Relaxed structures: KTlBr2

In KTlBr2, every Br atom was replaced by Cl or I. Each began in the structure of KTlBr2, and the atoms and the lattice relaxed within its symmetry.

KTlBr2 (P-3m1), relaxed in PBEsol (VASP):
{"group": "P-3m1", "cell": {"a": 4.533, "c": 7.953}, "sites": [["Br", "2d", "1/3", "2/3", 0.7472], ["K", "1b", 0, 0, 0.5], ["Tl", "1a", 0, 0, 0]]}

KTlCl2 (P-3m1), relaxed in PBEsol (VASP):
{"group": "P-3m1", "cell": {"a": 4.335, "c": 7.656}, "sites": [["Cl", "2d", "1/3", "2/3", 0.7434], ["K", "1b", 0, 0, 0.5], ["Tl", "1a", 0, 0, 0]]}

KTlI2 (P-3m1), relaxed in PBEsol (VASP):
{"group": "P-3m1", "cell": {"a": 4.825, "c": 8.387}, "sites": [["I", "2d", "1/3", "2/3", 0.7529], ["K", "1b", 0, 0, 0.5], ["Tl", "1a", 0, 0, 0]]}

KTlCl2 (P-3m1), held on the lattice of KTlBr2, relaxed in PBEsol (VASP):
{"group": "P-3m1", "cell": {"a": 4.533, "c": 7.953}, "sites": [["Cl", "2d", "1/3", "2/3", 0.7473], ["K", "1b", 0, 0, 0.5], ["Tl", "1a", 0, 0, 0]]}
